Relaxed surfaces of FeCo5Ge3 (P63/mcm)

Miller indices refer to the conventional cell with roughly a = 7.0 Å, c = 5.0 Å. A slab's termination, or an adsorbate's site, needn't be the most stable one. Unless it was free, the lattice is the bulk crystal's, which may come from another functional.

A (10-10) slab with H added as an adsorbate (20 Co, 4 Fe, 12 Ge and 1 H atoms, net moment 18.3 μB), relaxed in RPBE with the first 24 atoms held:
37
Lattice="5.0649 0 0 0 7.0657 0 0 0 24.5693" pbc="T T F"
Ge 3.799 1.443 5.721
Ge 1.266 5.623 5.721
Co 1.266 1.012 5.923
Co 3.799 6.054 5.923
Co 0 3.533 6.128
Co 2.532 3.533 6.128
Fe 0 0 7.884
Fe 2.532 0 7.884
Co 3.799 2.26 8.041
Ge 1.266 2.417 7.974
Ge 3.799 4.649 7.974
Co 1.266 4.806 8.041
Co 1.266 1.088 9.937
Co 3.799 5.978 9.937
Co 0 3.533 10.029
Co 2.532 3.533 10.029
Ge 3.799 1.269 10.13
Ge 1.266 5.797 10.13
Ge 1.266 2.313 11.939
Ge 3.799 4.752 11.939
Co 0 0 12.069
Co 2.532 0 12.069
Co 3.799 2.39 12.193
Co 1.266 4.676 12.193
Co 1.266 1.269 14.028
Co 3.799 5.76 14.028
Ge 3.799 1.08 14.116
Fe 0 3.514 14.227
Fe 2.532 3.514 14.227
Ge 1.266 5.945 14.178
Co 2.542 0.011 15.991
Co 5.055 0.011 15.991
Co 3.799 2.443 16.201
Co 1.266 4.531 16.193
Ge 1.266 2.099 16.33
Ge 3.799 4.931 16.339
H 3.799 0.794 16.888

A (10-10) slab with H added as an adsorbate (20 Co, 4 Fe, 12 Ge and 1 H atoms, net moment 18.3 μB), relaxed in RPBE with the first 24 atoms held:
37
Lattice="5.0649 0 0 0 7.0657 0 0 0 24.5693" pbc="T T F"
Ge 1.266 2.08 5.69
Ge 3.799 4.985 5.69
Co 3.799 2.515 5.876
Co 1.266 4.551 5.876
Co 0 0 6.125
Co 2.532 0 6.125
Fe 0 3.533 7.82
Fe 2.532 3.533 7.82
Ge 3.799 1.112 7.916
Ge 1.266 5.954 7.916
Co 1.266 1.293 8.045
Co 3.799 5.772 8.045
Co 3.799 2.39 9.876
Co 1.266 4.676 9.876
Co 0 0 10.001
Co 2.532 0 10.001
Ge 1.266 2.313 10.13
Ge 3.799 4.752 10.13
Ge 3.799 1.269 11.939
Ge 1.266 5.797 11.939
Co 0 3.533 12.04
Co 2.532 3.533 12.04
Co 1.266 1.088 12.132
Co 3.799 5.978 12.132
Co 3.799 2.247 14.031
Co 1.266 4.784 14.037
Ge 1.266 2.41 14.119
Ge 3.799 4.623 14.06
Fe 0.001 7.054 14.172
Fe 2.531 7.054 14.172
Co 2.541 3.534 16.001
Co 5.056 3.534 16.001
Co 1.266 0.998 16.149
Co 3.799 5.958 16.136
Ge 3.799 1.369 16.316
Ge 1.266 5.643 16.307
H 3.799 4.355 16.898

A (10-10) slab (20 Co, 4 Fe and 12 Ge atoms, net moment 19 μB), relaxed in RPBE with the first 24 atoms held:
36
Lattice="5.0649 0 0 0 7.0657 0 0 0 24.5693" pbc="T T F"
Ge 1.266 2.08 5.69
Ge 3.799 4.985 5.69
Co 3.799 2.515 5.876
Co 1.266 4.551 5.876
Co 0 0 6.125
Co 2.532 0 6.125
Fe 0 3.533 7.82
Fe 2.532 3.533 7.82
Ge 3.799 1.112 7.916
Ge 1.266 5.954 7.916
Co 1.266 1.293 8.045
Co 3.799 5.772 8.045
Co 3.799 2.39 9.876
Co 1.266 4.676 9.876
Co 0 0 10.001
Co 2.532 0 10.001
Ge 1.266 2.313 10.13
Ge 3.799 4.752 10.13
Ge 3.799 1.269 11.939
Ge 1.266 5.797 11.939
Co 0 3.533 12.04
Co 2.532 3.533 12.04
Co 1.266 1.088 12.132
Co 3.799 5.978 12.132
Co 3.799 2.257 14.03
Co 1.266 4.806 14.03
Ge 1.266 2.415 14.096
Ge 3.799 4.646 14.092
Fe 2.533 7.064 14.184
Fe 5.064 7.064 14.184
Co 2.533 3.53 15.942
Co 5.064 3.53 15.942
Co 1.266 1.01 16.146
Co 3.799 6.042 16.143
Ge 3.799 1.439 16.346
Ge 1.266 5.62 16.349

A (10-10) slab (20 Co, 4 Fe and 12 Ge atoms, net moment 22.8 μB), relaxed in r2SCAN with the first 12 atoms held:
36
Lattice="4.9624 0 0 0 6.9838 0 0 0 24.4691" pbc="T T F"
Co 3.722 2.362 11.063
Co 1.241 4.622 11.063
Co 0 0 11.206
Co 2.481 0 11.206
Ge 1.241 2.292 11.351
Ge 3.722 4.692 11.351
Ge 3.722 1.271 13.118
Ge 1.241 5.712 13.118
Co 0 3.492 13.222
Co 2.481 3.492 13.222
Co 1.241 1.057 13.323
Co 3.722 5.927 13.323
Ge 1.241 2.055 6.927
Ge 3.722 4.929 6.927
Co 3.722 2.491 7.119
Co 1.241 4.493 7.119
Co 0 0 7.368
Co 2.481 0 7.368
Ge 3.722 1.082 9.136
Fe 0 3.492 9.056
Fe 2.481 3.492 9.056
Ge 1.241 5.902 9.136
Co 1.241 1.317 9.277
Co 3.722 5.667 9.277
Co 3.722 2.187 15.205
Ge 1.241 2.425 15.232
Ge 3.722 4.559 15.232
Co 1.241 4.796 15.205
Fe 0 0 15.332
Fe 2.481 0 15.332
Co 0 3.492 17.097
Co 2.481 3.492 17.097
Co 1.241 1.015 17.263
Co 3.722 5.969 17.263
Ge 3.722 1.433 17.519
Ge 1.241 5.551 17.519

A (10-12) slab (50 Co, 10 Fe and 30 Ge atoms, net moment 53.9 μB), relaxed in r2SCAN with the first 32 atoms held:
90
Lattice="6.9838 0 0 0 13.0745 0 0 0 25.6176" pbc="T T F"
Fe 0 2.825 10.896
Fe 3.492 9.362 10.896
Ge 5.712 5.257 11.239
Ge 4.763 11.795 11.239
Co 1.057 5.068 11.317
Co 2.435 11.605 11.317
Co 3.492 0.96 11.661
Co 0 7.497 11.661
Ge 2.472 3.334 12.028
Ge 1.02 9.871 12.028
Co 4.796 3.257 12.06
Co 5.679 9.794 12.06
Co 3.492 5.632 12.426
Co 0 12.169 12.426
Co 1.13 1.563 12.755
Co 2.362 8.1 12.755
Ge 5.783 1.297 12.864
Ge 4.692 7.834 12.864
Fe 0 3.767 13.191
Fe 3.492 10.304 13.191
Ge 1.271 6.199 13.535
Ge 2.221 12.736 13.535
Co 5.927 6.01 13.612
Co 4.549 12.547 13.612
Co 3.492 1.902 13.957
Co 0 8.439 13.957
Ge 4.512 4.276 14.324
Ge 5.964 10.813 14.324
Co 2.187 4.199 14.355
Co 1.305 10.736 14.355
Co 0 0.037 14.722
Co 3.492 6.574 14.722
Co 3.469 12.314 7.303
Ge 2.421 1.417 7.389
Ge 1.043 7.97 7.494
Ge 5.821 12.358 7.599
Co 4.825 1.501 7.693
Co 5.628 7.967 7.696
Ge 4.741 5.714 7.812
Co 3.449 3.581 8.012
Co 6.943 10.18 7.955
Co 2.529 6.328 8.299
Co 1.015 12.819 8.312
Fe 0.046 1.982 8.497
Fe 3.48 8.549 8.563
Ge 1.241 4.392 8.821
Ge 2.247 10.849 8.797
Co 4.636 10.701 9.025
Co 5.905 4.107 9.093
Co 0.08 6.515 9.321
Co 3.401 0.035 9.454
Co 2.147 2.339 9.767
Co 1.319 8.866 9.79
Co 5.885 0.296 9.86
Ge 4.561 2.318 9.866
Ge 5.912 8.866 9.868
Co 4.598 6.896 9.967
Co 0.068 11.145 10.144
Co 3.438 4.653 10.157
Ge 1.14 0.366 10.621
Ge 2.321 6.905 10.614
Ge 2.309 8.738 15.028
Ge 1.136 2.229 15.06
Co 4.616 9.156 15.399
Fe 0.036 4.759 15.514
Fe 3.478 11.301 15.483
Ge 4.72 0.608 15.632
Co 5.844 2.685 15.612
Ge 5.708 7.086 15.642
Co 2.361 0.434 16.012
Co 1.073 6.982 15.993
Co 3.401 2.857 16.161
Co 0.015 9.464 16.303
Co 5.597 11.802 16.743
Ge 2.468 5.182 16.795
Co 4.861 5.198 16.793
Ge 1.017 11.641 16.76
Co 6.98 0.885 17.072
Co 3.458 7.475 17.065
Co 2.503 9.794 17.118
Co 0.999 3.262 17.228
Co 4.579 1.162 17.845
Fe 0.053 5.513 17.776
Co 5.882 7.655 17.823
Ge 4.808 9.775 17.778
Fe 3.451 12.04 17.759
Ge 5.758 3.276 18.012
Ge 1.172 8.118 18.141
Ge 2.261 1.47 18.216
Co 3.427 3.564 18.341

A (10-12) slab (50 Co, 10 Fe and 30 Ge atoms, net moment 53.8 μB), relaxed in r2SCAN with the first 34 atoms held:
90
Lattice="6.9838 0 0 0 13.0745 0 0 0 25.2506" pbc="T T F"
Fe 0 1.883 10.529
Fe 3.492 8.421 10.529
Co 5.927 4.126 10.95
Ge 1.271 4.316 10.872
Co 4.549 10.664 10.95
Ge 2.221 10.853 10.872
Co 3.492 0.018 11.294
Co 0 6.556 11.294
Co 2.187 2.315 11.693
Ge 4.512 2.392 11.661
Co 1.305 8.852 11.693
Ge 5.964 8.929 11.661
Co 3.492 4.69 12.059
Co 0 11.228 12.059
Co 5.853 0.621 12.387
Co 4.622 7.159 12.387
Ge 1.2 0.355 12.497
Ge 2.292 6.892 12.497
Fe 0 2.825 12.824
Fe 3.492 9.362 12.824
Co 1.057 5.068 13.245
Ge 5.712 5.257 13.167
Co 2.435 11.605 13.245
Ge 4.763 11.795 13.167
Co 3.492 0.96 13.59
Co 0 7.497 13.59
Ge 2.472 3.334 13.957
Co 4.796 3.257 13.988
Co 5.679 9.794 13.988
Ge 1.02 9.871 13.957
Co 3.492 5.632 14.355
Co 0 12.169 14.355
Co 1.13 1.563 14.683
Co 2.362 8.1 14.683
Ge 4.529 0.476 7.101
Ge 5.947 7.014 7.101
Co 2.115 0.457 7.34
Co 1.377 6.995 7.34
Ge 2.248 4.749 7.435
Ge 1.244 11.287 7.435
Co 3.484 2.613 7.616
Co 0.008 9.15 7.616
Co 4.432 5.406 7.916
Co 6.043 11.943 7.916
Fe 6.942 1.104 8.201
Fe 3.534 7.641 8.201
Ge 5.703 3.477 8.419
Ge 4.773 10.014 8.419
Co 1.018 3.236 8.724
Co 2.474 9.773 8.724
Co 6.878 5.605 8.951
Co 3.597 12.142 8.951
Co 4.83 1.437 9.403
Co 5.645 7.975 9.403
Ge 2.404 1.423 9.485
Ge 1.088 7.96 9.485
Co 2.384 5.971 9.605
Co 1.108 12.508 9.605
Co 3.519 3.722 9.782
Co 6.957 10.26 9.782
Ge 4.668 5.967 10.242
Ge 5.808 12.504 10.242
Ge 5.771 1.232 14.673
Ge 4.704 7.769 14.673
Fe 0.015 3.773 15.14
Fe 3.477 10.31 15.14
Ge 1.258 6.149 15.316
Ge 2.234 12.686 15.316
Co 5.892 5.999 15.666
Co 4.583 12.536 15.666
Co 3.476 1.883 15.782
Co 0.016 8.42 15.782
Ge 4.501 4.214 16.42
Ge 5.975 10.751 16.42
Co 2.13 4.299 16.483
Co 1.361 10.837 16.483
Co 0.004 0.021 16.711
Co 3.488 6.558 16.711
Co 5.944 2.268 16.768
Co 4.532 8.805 16.768
Ge 1.255 2.199 17.346
Ge 2.237 8.736 17.346
Fe 6.917 4.495 17.415
Fe 3.558 11.032 17.415
Co 2.436 0.099 17.546
Co 1.056 6.636 17.546
Ge 4.736 0.492 17.867
Ge 5.74 7.029 17.867
Co 3.547 2.582 17.961
Co 6.928 9.119 17.961

A (20-21) slab (40 Co, 8 Fe and 24 Ge atoms, net moment 47.9 μB), relaxed in r2SCAN with the first 30 atoms held:
72
Lattice="6.9838 0 0 3.4919 11.6224 0 0 0 25.5427" pbc="T T F"
Ge 8.184 8.41 10.726
Fe 3.492 1.09 10.817
Ge 2.221 5.372 10.944
Co 4.549 5.265 11.118
Co 3.492 9.545 11.247
Ge 1.02 2.171 11.428
Co 5.679 2.127 11.499
Co 6.984 6.377 11.678
Co 8.114 10.678 11.771
Ge 5.783 10.529 12.017
Fe 3.492 3.209 12.108
Ge 4.763 7.49 12.235
Co 2.435 7.384 12.409
Co 6.984 0.041 12.539
Ge 5.964 4.29 12.719
Co 1.305 4.246 12.79
Co 6.984 8.496 12.969
Co 2.362 1.175 13.062
Ge 4.692 1.025 13.308
Fe 3.492 5.328 13.399
Ge 9.204 9.609 13.526
Co 4.549 9.503 13.701
Co 6.984 2.16 13.83
Ge 8.004 6.408 14.01
Co 5.679 6.365 14.081
Co 6.984 10.614 14.26
Co 4.622 3.294 14.353
Ge 2.292 3.144 14.599
Fe 3.492 7.446 14.691
Ge 1.271 0.105 14.817
Ge 8.258 10.704 7.279
Ge 2.389 7.03 7.512
Co 5.937 10.874 7.588
Co 4.645 7.502 7.834
Co 10.405 11.489 8.016
Ge 1.904 1.459 8.099
Fe 6.955 8.536 8.093
Co 4.338 1.105 8.551
Co 9.24 9.096 8.705
Co 3.49 5.301 8.826
Ge 4.542 9.544 8.91
Ge 5.829 5.852 8.996
Co 6.893 2.044 9.27
Co 7.999 6.576 9.272
Ge 4.824 3.296 9.516
Fe 7.017 10.501 9.62
Co 2.399 3.127 9.72
Co 1.365 0.023 10.125
Co 3.438 7.354 10.054
Ge 5.893 0.027 10.151
Co 5.878 7.984 10.175
Co 7.006 4.225 10.414
Co 9.391 11.508 15.035
Co 7.038 4.283 15.144
Ge 5.952 8.486 15.25
Co 3.627 1.138 15.523
Co 8.393 8.774 15.513
Co 2.442 5.47 15.789
Fe 3.649 9.598 15.951
Ge 4.893 5.238 16.077
Ge 5.845 2.243 16.236
Co 6.97 6.557 16.273
Co 1.226 1.966 16.403
Co 3.501 3.24 16.601
Ge 7.949 10.855 16.879
Co 4.432 7.488 16.956
Co 5.676 11.351 16.98
Fe 6.888 0.044 17.318
Ge 8.935 7.188 17.406
Co 6.785 8.773 17.471
Co 9.442 9.374 17.897
Ge 4.775 9.568 18.318

A (10-11) slab (30 Co, 6 Fe and 18 Ge atoms, net moment 32 μB), relaxed in r2SCAN with the first 20 atoms held:
54
Lattice="6.9838 0 0 3.4919 7.8233 0 0 0 25.3952" pbc="T T F"
Co 3.492 3.163 10.653
Ge 4.763 0.898 10.906
Co 2.435 0.74 11.036
Fe 6.984 6.295 11.292
Co 8.114 4.06 11.521
Ge 5.783 3.838 11.704
Co 6.984 1.604 11.931
Ge 4.512 7.114 12.225
Co 9.171 7.049 12.278
Co 3.492 4.737 12.571
Ge 2.221 2.472 12.824
Co 4.549 2.313 12.954
Fe 3.492 0.046 13.21
Co 5.853 5.634 13.439
Ge 8.184 5.412 13.622
Co 6.984 3.178 13.85
Ge 5.964 0.864 14.143
Co 1.305 0.8 14.196
Co 3.492 6.311 14.489
Ge 4.763 4.045 14.743
Ge 8.172 5.591 7.083
Fe 6.782 3.308 7.385
Co 5.834 5.556 7.541
Ge 5.674 0.715 7.776
Co 0.917 1.311 7.871
Co 3.367 6.182 8.131
Ge 4.348 3.86 8.182
Co 2.026 3.724 8.287
Co 3.493 1.616 8.746
Ge 5.601 7.395 8.912
Co 7.921 7.028 9.07
Fe 7.017 4.721 9.39
Co 5.867 2.526 9.533
Ge 1.203 2.318 9.934
Co 6.9 0.013 10.015
Co 4.82 5.458 10.193
Ge 9.406 5.541 10.297
Fe 3.475 1.614 15.153
Co 2.423 4.227 15.332
Co 8.109 7.104 15.298
Ge 5.707 6.96 15.566
Co 6.946 4.75 15.735
Ge 8.036 2.406 15.942
Co 5.669 2.414 16.114
Co 6.932 0.061 16.384
Co 4.503 5.328 16.725
Fe 3.487 3.159 17.207
Ge 9.304 5.891 17.211
Co 2.328 0.899 17.27
Ge 4.724 0.646 17.532
Co 6.973 6.381 17.503
Co 8.283 3.872 17.765
Co 6.838 1.858 18.022
Ge 5.954 4.189 18.08

A (10-10) slab (20 Co, 4 Fe and 12 Ge atoms, net moment 18.8 μB), relaxed in RPBE with the first 18 atoms held:
36
Lattice="5.0649 0 0 0 7.0657 0 0 0 24.5693" pbc="T T F"
Ge 1.266 2.08 5.69
Ge 3.799 4.985 5.69
Co 3.799 2.515 5.876
Co 1.266 4.551 5.876
Co 0 0 6.125
Co 2.532 0 6.125
Fe 0 3.533 7.82
Fe 2.532 3.533 7.82
Ge 3.799 1.112 7.916
Ge 1.266 5.954 7.916
Co 1.266 1.293 8.045
Co 3.799 5.772 8.045
Co 3.799 2.39 9.876
Co 1.266 4.676 9.876
Co 0 0 10.001
Co 2.532 0 10.001
Ge 1.266 2.313 10.13
Ge 3.799 4.752 10.13
Ge 3.799 1.223 11.899
Ge 1.266 5.843 11.899
Co 0 3.533 11.982
Co 2.532 3.533 11.982
Co 1.266 1.112 12.192
Co 3.799 5.953 12.192
Co 3.799 2.251 13.976
Co 1.266 4.815 13.976
Ge 1.266 2.433 14.119
Ge 3.799 4.633 14.119
Fe 0 0 14.207
Fe 2.532 0 14.207
Co 0 3.533 15.937
Co 2.532 3.533 15.937
Co 1.266 1.006 16.161
Co 3.799 6.059 16.161
Ge 3.799 1.449 16.326
Ge 1.266 5.617 16.326

A (10-10) slab (20 Co, 4 Fe and 12 Ge atoms, net moment 18.9 μB), relaxed in RPBE with the first 18 atoms held:
36
Lattice="5.0649 0 0 0 7.0657 0 0 0 24.5693" pbc="T T F"
Ge 3.799 1.443 5.721
Ge 1.266 5.623 5.721
Co 1.266 1.012 5.923
Co 3.799 6.054 5.923
Co 0 3.533 6.127
Co 2.532 3.533 6.127
Fe 0 0 7.884
Fe 2.532 0 7.884
Co 3.799 2.26 8.04
Ge 1.266 2.417 7.974
Ge 3.799 4.649 7.974
Co 1.266 4.806 8.04
Co 1.266 1.088 9.937
Co 3.799 5.978 9.937
Co 0 3.533 10.029
Co 2.532 3.533 10.029
Ge 3.799 1.269 10.13
Ge 1.266 5.797 10.13
Ge 1.266 2.332 11.915
Ge 3.799 4.734 11.915
Co 0 0 12.018
Co 2.532 0 12.018
Co 3.799 2.4 12.234
Co 1.266 4.665 12.234
Co 1.266 1.296 13.996
Co 3.799 5.769 13.996
Ge 3.799 1.103 14.16
Ge 1.266 5.963 14.16
Fe 0 3.533 14.267
Fe 2.532 3.533 14.267
Co 0 0 15.937
Co 2.532 0 15.937
Co 3.799 2.514 16.201
Co 1.266 4.552 16.201
Ge 1.266 2.076 16.368
Ge 3.799 4.99 16.368

A (10-10) slab with H added as an adsorbate (40 Co, 8 Fe, 24 Ge and 1 H atoms, net moment 37.5 μB), relaxed in RPBE with the first 36 atoms held:
73
Lattice="5.0649 7.0657 0 -5.0649 7.0657 0 0 0 24.5693" pbc="T T F"
Ge -3.799 5.623 5.721
Ge 1.266 5.623 5.721
Ge -1.266 8.509 5.721
Ge 3.799 8.509 5.721
Co -1.266 6.054 5.923
Co 3.799 6.054 5.923
Co -3.799 8.078 5.923
Co 1.266 8.078 5.923
Co -2.532 3.533 6.127
Co 0 3.533 6.127
Co 2.532 3.533 6.127
Co 0 10.599 6.127
Fe 0 0 7.884
Fe -2.532 7.066 7.884
Fe 0 7.066 7.884
Fe 2.532 7.066 7.884
Co -1.266 2.26 8.04
Ge 1.266 2.417 7.974
Ge -1.266 4.649 7.974
Co 1.266 4.806 8.04
Co -1.266 9.326 8.04
Ge 1.266 9.483 7.974
Ge -1.266 11.714 7.974
Co 1.266 11.871 8.04
Co -1.266 5.978 9.937
Co 3.799 5.978 9.937
Co -3.799 8.153 9.937
Co 1.266 8.153 9.937
Co -2.532 3.533 10.029
Co 0 3.533 10.029
Co 2.532 3.533 10.029
Co 0 10.599 10.029
Ge -3.799 5.797 10.13
Ge 1.266 5.797 10.13
Ge -1.266 8.335 10.13
Ge 3.799 8.335 10.13
Ge 1.267 2.333 11.92
Ge -1.266 4.734 11.916
Ge 1.265 9.399 11.92
Ge -1.266 11.804 11.914
Co 0 0.004 12.022
Co -2.533 7.061 12.012
Co 0.001 7.061 12.012
Co 2.532 7.069 12.022
Co -1.266 2.398 12.227
Co 1.274 4.672 12.241
Co -1.266 9.475 12.218
Co 1.258 11.738 12.241
Co -1.266 5.771 13.999
Co 3.799 5.758 13.999
Co -3.789 8.347 14
Co 1.256 8.347 14
Ge -1.266 8.151 14.119
Fe -0.001 3.523 14.238
Ge -3.786 5.958 14.181
Ge 1.254 5.958 14.181
Ge 3.799 8.156 14.152
Fe 2.533 10.589 14.238
Fe -2.534 10.587 14.267
Fe 0.001 10.587 14.267
Co 2.537 7.045 15.934
Co -0.004 14.111 15.934
Co -2.524 7.101 15.989
Co -0.009 7.101 15.989
Co -1.266 2.51 16.187
Co 1.258 4.536 16.203
Co -1.266 9.529 16.218
Co 1.275 11.601 16.203
Ge 1.221 2.084 16.343
Ge -1.266 4.972 16.333
Ge 1.312 9.15 16.343
Ge -1.266 12.023 16.36
H -1.266 7.878 16.895

A (10-10) slab with H added as an adsorbate (40 Co, 8 Fe, 24 Ge and 1 H atoms, net moment 37.6 μB), relaxed in RPBE with the first 36 atoms held:
73
Lattice="5.0649 7.0657 0 -5.0649 7.0657 0 0 0 24.5693" pbc="T T F"
Ge 1.266 2.08 5.69
Ge -1.266 4.985 5.69
Ge 1.266 9.146 5.69
Ge -1.266 12.051 5.69
Co -1.266 2.515 5.876
Co 1.266 4.551 5.876
Co -1.266 9.581 5.876
Co 1.266 11.616 5.876
Co 0 0 6.125
Co -2.532 7.066 6.125
Co 0 7.066 6.125
Co 2.532 7.066 6.125
Fe -2.532 3.533 7.82
Fe 0 3.533 7.82
Fe 2.532 3.533 7.82
Fe 0 10.599 7.82
Ge -3.799 5.954 7.916
Ge 1.266 5.954 7.916
Ge -1.266 8.178 7.916
Ge 3.799 8.178 7.916
Co -1.266 5.772 8.045
Co 3.799 5.772 8.045
Co -3.799 8.359 8.045
Co 1.266 8.359 8.045
Co -1.266 2.39 9.876
Co 1.266 4.676 9.876
Co -1.266 9.456 9.876
Co 1.266 11.741 9.876
Co 0 0 10.001
Co -2.532 7.066 10.001
Co 0 7.066 10.001
Co 2.532 7.066 10.001
Ge 1.266 2.313 10.13
Ge -1.266 4.752 10.13
Ge 1.266 9.379 10.13
Ge -1.266 11.818 10.13
Ge -3.798 5.841 11.906
Ge 1.266 5.841 11.906
Ge -1.266 8.295 11.897
Ge 3.799 8.287 11.895
Co 0 3.528 11.973
Co 2.531 3.539 11.986
Co 0.001 10.605 11.986
Co 2.532 10.593 11.973
Co -1.266 5.965 12.178
Co 3.799 5.953 12.184
Co -3.793 8.18 12.199
Co 1.26 8.18 12.199
Co -1.266 2.244 13.971
Co 1.247 4.8 13.984
Co -1.266 9.307 13.976
Co 1.286 11.866 13.984
Ge 1.253 2.427 14.136
Ge -1.266 4.614 14.077
Ge 1.279 9.492 14.136
Ge -1.266 11.686 14.106
Fe -2.532 7.058 14.212
Fe -0.001 7.058 14.212
Fe 2.531 7.053 14.188
Fe 0.001 14.119 14.188
Co -2.526 10.575 15.93
Co -0.006 10.575 15.93
Co -2.522 3.564 15.989
Co -0.01 3.564 15.989
Co 3.799 6.05 16.149
Co -1.266 5.993 16.169
Co -3.815 8.058 16.167
Co 1.283 8.058 16.167
Ge -3.84 5.622 16.305
Ge 1.308 5.622 16.305
Ge -1.266 8.472 16.317
Ge 3.799 8.495 16.295
H -1.266 4.358 16.899

A (10-10) slab with S added as an adsorbate (40 Co, 8 Fe, 24 Ge and 1 S atoms, net moment 40.8 μB), relaxed in RPBE with the first 36 atoms held:
73
Lattice="5.0649 7.0657 0 -5.0649 7.0657 0 0 0 24.5693" pbc="T T F"
Ge 1.266 2.08 5.69
Ge -1.266 4.985 5.69
Ge 1.266 9.146 5.69
Ge -1.266 12.051 5.69
Co -1.266 2.515 5.876
Co 1.266 4.551 5.876
Co -1.266 9.581 5.876
Co 1.266 11.616 5.876
Co 0 0 6.125
Co -2.532 7.066 6.125
Co 0 7.066 6.125
Co 2.532 7.066 6.125
Fe -2.532 3.533 7.82
Fe 0 3.533 7.82
Fe 2.532 3.533 7.82
Fe 0 10.599 7.82
Ge -3.799 5.954 7.916
Ge 1.266 5.954 7.916
Ge -1.266 8.178 7.916
Ge 3.799 8.178 7.916
Co -1.266 5.772 8.045
Co 3.799 5.772 8.045
Co -3.799 8.359 8.045
Co 1.266 8.359 8.045
Co -1.266 2.39 9.876
Co 1.266 4.676 9.876
Co -1.266 9.456 9.876
Co 1.266 11.741 9.876
Co 0 0 10.001
Co -2.532 7.066 10.001
Co 0 7.066 10.001
Co 2.532 7.066 10.001
Ge 1.266 2.313 10.13
Ge -1.266 4.752 10.13
Ge 1.266 9.379 10.13
Ge -1.266 11.818 10.13
Ge -3.796 5.849 11.898
Ge 1.264 5.849 11.898
Ge -1.266 8.286 11.899
Ge 3.799 8.295 11.898
Co -2.53 3.528 11.975
Co -0.003 3.528 11.975
Co 2.529 3.543 11.981
Co 0.003 10.609 11.981
Co -1.266 5.948 12.197
Co 3.799 5.96 12.176
Co -3.778 8.187 12.196
Co 1.246 8.187 12.196
Co -1.266 2.272 13.979
Co 1.246 4.802 13.97
Co -1.266 9.315 13.977
Co 1.287 11.868 13.97
Ge 1.266 2.432 14.133
Ge -1.266 4.642 14.131
Ge 1.267 9.497 14.133
Ge -1.266 11.691 14.088
Fe -2.533 7.06 14.222
Fe 0.001 7.06 14.222
Fe 2.537 7.069 14.174
Fe 5.061 7.069 14.174
Co -2.499 10.575 15.912
Co -0.033 10.575 15.912
Co -2.531 3.572 15.997
Co -0.001 3.572 15.997
Co 3.799 6.02 16.141
Co -1.266 6.008 16.222
Co -3.806 8.083 16.167
Co 1.274 8.083 16.167
Ge -3.859 5.63 16.267
Ge 1.327 5.63 16.267
Ge -1.266 8.464 16.319
Ge 3.799 8.487 16.259
S -1.266 4.289 17.635

A (10-10) slab with S added as an adsorbate (40 Co, 8 Fe, 24 Ge and 1 S atoms, net moment 36.2 μB), relaxed in RPBE with the first 36 atoms held:
73
Lattice="5.0649 7.0657 0 -5.0649 7.0657 0 0 0 24.5693" pbc="T T F"
Ge -3.799 5.623 5.721
Ge 1.266 5.623 5.721
Ge -1.266 8.509 5.721
Ge 3.799 8.509 5.721
Co -1.266 6.054 5.923
Co 3.799 6.054 5.923
Co -3.799 8.078 5.923
Co 1.266 8.078 5.923
Co -2.532 3.533 6.127
Co 0 3.533 6.127
Co 2.532 3.533 6.127
Co 0 10.599 6.127
Fe 0 0 7.884
Fe -2.532 7.066 7.884
Fe 0 7.066 7.884
Fe 2.532 7.066 7.884
Co -1.266 2.26 8.04
Ge 1.266 2.417 7.974
Ge -1.266 4.649 7.974
Co 1.266 4.806 8.04
Co -1.266 9.326 8.04
Ge 1.266 9.483 7.974
Ge -1.266 11.714 7.974
Co 1.266 11.871 8.04
Co -1.266 5.978 9.937
Co 3.799 5.978 9.937
Co -3.799 8.153 9.937
Co 1.266 8.153 9.937
Co -2.532 3.533 10.029
Co 0 3.533 10.029
Co 2.532 3.533 10.029
Co 0 10.599 10.029
Ge -3.799 5.797 10.13
Ge 1.266 5.797 10.13
Ge -1.266 8.335 10.13
Ge 3.799 8.335 10.13
Ge 1.265 2.331 11.921
Ge -1.266 4.726 11.914
Ge 1.268 9.396 11.921
Ge -1.266 11.81 11.926
Co -2.535 7.074 12.024
Co 0.002 7.074 12.024
Co 2.534 7.055 12.008
Co -0.001 14.121 12.008
Co -1.266 2.387 12.243
Co 1.244 4.671 12.228
Co -1.266 9.472 12.217
Co 1.289 11.736 12.228
Co -1.266 5.759 13.995
Co 3.799 5.803 14.01
Co -3.839 8.347 14
Co 1.306 8.347 14
Ge -1.266 8.157 14.134
Ge -3.816 5.963 14.168
Ge 1.284 5.963 14.168
Ge 3.799 8.175 14.187
Fe -2.529 10.594 14.21
Fe -0.004 10.594 14.21
Fe -2.536 3.54 14.261
Fe 0.003 3.54 14.261
Co -2.522 7.041 15.924
Co -0.011 7.041 15.924
Co 0.013 0.042 16.046
Co 2.52 7.108 16.046
Co 1.279 4.542 16.199
Co -1.266 9.572 16.167
Co 1.254 11.608 16.199
Ge 1.337 2.104 16.313
Co -1.266 2.478 16.254
Ge 1.195 9.17 16.313
Ge -1.266 12.026 16.304
Ge -1.266 4.942 16.353
S 3.799 7.839 17.683
